Relaxed crystal structures

TaN (P63/mmc), relaxed in r2SCAN:
{"group": "P6_3/mmc", "cell": {"a": 2.933, "c": 11.497}, "sites": [["Ta", "4f", "1/3", "2/3", 0.6229], ["N", "2a", 0, 0, 0], ["N", "2c", "1/3", "2/3", 0.25]]}

ZrSb (P63/mmc), relaxed in r2SCAN:
{"group": "P6_3/mmc", "cell": {"a": 4.123, "c": 13.589}, "sites": [["Zr", "4f", "1/3", "2/3", 0.6179], ["Sb", "2a", 0, 0, 0], ["Sb", "2c", "1/3", "2/3", 0.25]]}
